Relaxed structures: P42/mnm MgSb2O6(101) on P2/c InTaO4(010)

1 cell of MgSb2O6(101) on 2 of InTaO4(010), with [010] along [100]; the film is strained by +4.3% and −0.6% in the plane and −1.8% along its normal. The learned potential PET-MAD placed the film on the substrate, for up to three pairs of terminations. DFT then relaxed up to 6 Å on each side of the interface, with the rest of the substrate held and the rest of the film rigid, and the same atoms of each slab alone.

The interface (16 In, 10 Mg, 124 O, 20 Sb and 16 Ta atoms), relaxed in r2SCAN+rVV10:
186
Lattice="4.8373 0 0 0.2394 10.3214 0 0 0 57.6" pbc="T T F"
O 3.59 0.309 6.812
O 1.304 2.278 6.812
O 3.709 5.47 6.812
O 1.424 7.439 6.812
In 4.924 3.875 7.349
In 5.044 9.036 7.349
Ta 2.445 1.293 7.931
Ta 2.565 6.453 7.931
O 3.54 2.853 8.449
O 1.474 4.894 8.45
O 3.66 8.014 8.449
O 1.594 10.054 8.45
O 3.467 0.305 9.598
O 1.427 2.276 9.597
O 3.587 5.466 9.598
O 1.546 7.436 9.597
Ta 2.508 3.87 10.044
Ta 2.628 9.031 10.044
In 0.03 1.29 10.85
In 0.149 6.451 10.85
O 3.743 3.086 11.225
O 1.271 4.654 11.224
O 3.863 8.247 11.225
O 1.391 9.814 11.224
O 3.685 0.511 12.579
O 1.212 2.07 12.579
O 3.805 5.671 12.579
O 1.331 7.23 12.579
In 0.09 3.87 12.92
In 0.21 9.031 12.92
Ta 2.449 1.29 13.779
Ta 2.568 6.451 13.779
O 3.526 2.906 14.192
O 1.491 4.835 14.192
O 3.645 8.067 14.192
O 1.611 9.996 14.192
O 3.466 0.326 15.372
O 1.431 2.255 15.372
O 3.585 5.486 15.372
O 1.551 7.415 15.372
Ta 2.508 3.87 15.784
Ta 2.628 9.031 15.784
In 0.03 1.29 16.643
In 0.15 6.451 16.643
O 3.745 3.091 16.985
O 1.272 4.65 16.985
O 3.865 8.252 16.985
O 1.391 9.811 16.985
O 3.685 0.511 18.36
O 1.212 2.07 18.36
O 3.805 5.671 18.36
O 1.331 7.23 18.36
In 0.09 3.87 18.701
In 0.21 9.031 18.701
Ta 2.449 1.29 19.561
Ta 2.568 6.451 19.561
O 3.526 2.906 19.973
O 1.491 4.835 19.973
O 3.645 8.067 19.973
O 1.611 9.996 19.973
O 3.466 0.326 21.153
O 1.431 2.255 21.153
O 3.585 5.486 21.153
O 1.551 7.415 21.153
Ta 2.508 3.87 21.566
Ta 2.628 9.031 21.566
In 0.03 1.29 22.425
In 0.15 6.451 22.425
O 3.745 3.091 22.766
O 1.272 4.65 22.766
O 3.865 8.252 22.766
O 1.391 9.811 22.766
O 3.693 0.509 24.14
O 1.228 2.064 24.138
O 3.791 5.673 24.128
O 1.327 7.236 24.136
In 0.094 3.871 24.468
In 0.211 9.033 24.483
Ta 2.439 1.247 25.341
Ta 2.576 6.486 25.331
O 3.541 2.888 25.74
O 1.48 4.855 25.738
O 3.643 8.072 25.74
O 1.637 9.975 25.737
O 1.369 2.298 26.878
O 3.652 5.43 26.854
O 3.484 0.363 26.988
O 1.572 7.381 26.993
Ta 2.529 3.858 27.243
Ta 2.652 9.031 27.432
In 0.087 1.336 28.218
In 4.928 6.407 28.155
O 3.861 8.175 28.532
O 1.468 9.928 28.528
O 3.548 2.985 28.601
O 1.441 4.756 28.564
O 3.799 5.719 29.974
O 1.205 1.984 30.053
Mg 2.254 3.836 30.144
O 1.38 9.631 31.374
Sb 1.9 1.102 31.573
O 3.14 2.697 31.638
O 0.713 4.435 31.566
Sb 4.52 6.226 31.631
O 3.676 7.943 31.741
O 1.277 6.872 32.574
O 0.584 1.706 32.843
Sb 2.225 8.639 32.842
Sb 4.509 3.433 32.916
O 2.932 0.113 32.966
O 3.563 5.187 32.996
O 0.714 9.159 34.1
O 1.11 4.039 34.175
Mg 4.41 0.693 34.282
Mg 2.102 5.87 34.257
O 3.515 2.548 34.388
O 3.077 7.704 34.39
O 1.129 1.333 35.496
O 0.57 6.468 35.466
Sb 2.059 3.118 35.625
Sb 4.589 8.273 35.598
O 3.02 4.856 35.801
O 3.681 10.014 35.779
O 0.583 3.75 36.813
O 1.24 8.918 36.8
Sb 1.971 0.329 36.98
Sb 4.512 5.492 36.981
O 2.905 2.107 37.104
O 3.667 7.291 37.098
O 0.501 0.921 38.201
O 1.169 6.088 38.199
Mg 4.453 2.76 38.337
Mg 2.153 7.919 38.337
O 3.568 4.597 38.472
O 3.139 9.748 38.472
O 1.165 3.411 39.568
O 0.639 8.549 39.573
Sb 4.392 0.028 39.692
Sb 2.097 5.189 39.694
O 3.485 1.768 39.858
O 3.067 6.921 39.872
O 1.049 0.678 40.881
O 0.631 5.831 40.894
Sb 2.019 2.41 41.061
Sb 4.561 7.574 41.061
O 2.953 4.188 41.185
O 3.715 9.371 41.179
O 0.549 3.002 42.282
O 1.218 8.169 42.28
Mg 4.501 4.841 42.417
Mg 2.201 10 42.417
O 2.947 1.507 42.553
O 3.616 6.678 42.552
O 1.214 5.492 43.649
O 0.448 0.309 43.654
Sb 4.44 2.109 43.773
Sb 2.146 7.27 43.774
O 3.533 3.849 43.939
O 3.115 9.002 43.953
O 1.097 2.759 44.962
O 0.679 7.912 44.975
Sb 2.067 4.491 45.142
Sb 4.609 9.655 45.142
O 3.531 1.137 45.264
O 2.981 6.269 45.288
O 1.284 10.239 46.316
O 0.566 5.044 46.402
Mg 1.987 1.769 46.494
Mg 4.524 6.875 46.49
O 3.679 8.729 46.609
O 2.989 3.598 46.667
O 1.234 7.568 47.639
O 0.517 2.318 47.817
Sb 2.212 9.314 47.794
O 2.926 0.726 47.958
Sb 4.489 4.136 47.959
O 3.58 5.903 48.219
O 0.857 10.003 49.018
O 1.149 4.793 49.085
Sb 4.286 1.328 49.213
Sb 1.934 6.557 49.16
O 3.1 8.293 49.254
O 3.631 3.162 49.46
Mg 4.681 8.873 50.326
O 0.922 7.253 50.585
O 3.827 0.42 50.786

The strained slab of P42/mnm MgSb2O6(101) alone (10 Mg, 60 O and 20 Sb atoms), relaxed in r2SCAN+rVV10:
90
Lattice="4.8373 0 0 0.2394 10.3214 0 0 0 34.56" pbc="T T F"
O 1.583 2.033 6.873
O 3.349 5.517 7.106
Mg 2.241 3.903 7.334
O 1.396 9.679 8.216
O 0.652 4.457 8.436
Sb 1.961 1.137 8.463
Sb 4.396 6.198 8.508
O 3.648 7.963 8.558
O 3.168 2.771 8.695
O 1.216 6.881 9.424
O 0.606 1.729 9.717
Sb 2.187 8.641 9.688
O 2.938 0.104 9.852
Sb 4.541 3.463 9.897
O 3.636 5.231 10.033
O 0.712 9.165 10.985
O 1.177 4.053 11.073
Mg 4.427 0.695 11.167
Mg 2.1 5.906 11.169
O 3.073 7.73 11.248
O 3.579 2.555 11.369
O 1.15 1.343 12.394
O 0.569 6.48 12.369
Sb 2.083 3.127 12.548
Sb 4.583 8.283 12.489
O 3.014 4.877 12.731
O 3.693 10.026 12.683
O 0.589 3.756 13.72
O 1.246 8.924 13.707
Sb 1.977 0.335 13.887
Sb 4.519 5.498 13.888
O 2.911 2.113 14.011
O 3.674 7.296 14.005
O 0.507 0.927 15.108
O 1.176 6.093 15.106
Mg 4.459 2.766 15.243
Mg 2.159 7.925 15.244
O 3.575 4.603 15.379
O 3.145 9.754 15.379
O 1.172 3.417 16.475
O 0.646 8.555 16.48
Sb 4.399 0.034 16.599
Sb 2.104 5.195 16.601
O 3.491 1.774 16.765
O 3.073 6.927 16.779
O 1.055 0.684 17.788
O 0.637 5.837 17.801
Sb 2.026 2.416 17.968
Sb 4.567 7.579 17.968
O 2.959 4.194 18.092
O 3.722 9.377 18.086
O 0.556 3.008 19.189
O 1.224 8.175 19.187
Mg 4.507 4.847 19.324
Mg 2.208 10.006 19.324
O 2.954 1.513 19.46
O 3.623 6.684 19.459
O 0.454 0.315 20.561
O 1.22 5.498 20.555
Sb 4.447 2.115 20.68
Sb 2.152 7.276 20.681
O 3.539 3.855 20.846
O 3.122 9.008 20.86
O 1.104 2.765 21.869
O 0.686 7.918 21.882
Sb 2.074 4.497 22.049
Sb 4.615 9.66 22.049
O 3.537 1.143 22.171
O 2.988 6.275 22.195
O 1.29 10.245 23.223
O 0.572 5.05 23.309
Mg 1.994 1.775 23.401
Mg 4.53 6.881 23.397
O 3.685 8.735 23.516
O 2.995 3.604 23.574
O 1.241 7.574 24.546
O 0.523 2.324 24.724
Sb 2.218 9.32 24.701
O 2.932 0.732 24.865
Sb 4.495 4.142 24.866
O 3.586 5.909 25.126
O 0.864 10.009 25.925
O 1.155 4.799 25.992
Sb 4.293 1.334 26.12
Sb 1.94 6.563 26.067
O 3.107 8.298 26.161
O 3.637 3.168 26.367
Mg 4.688 8.879 27.233
O 0.928 7.258 27.492
O 3.833 0.426 27.693
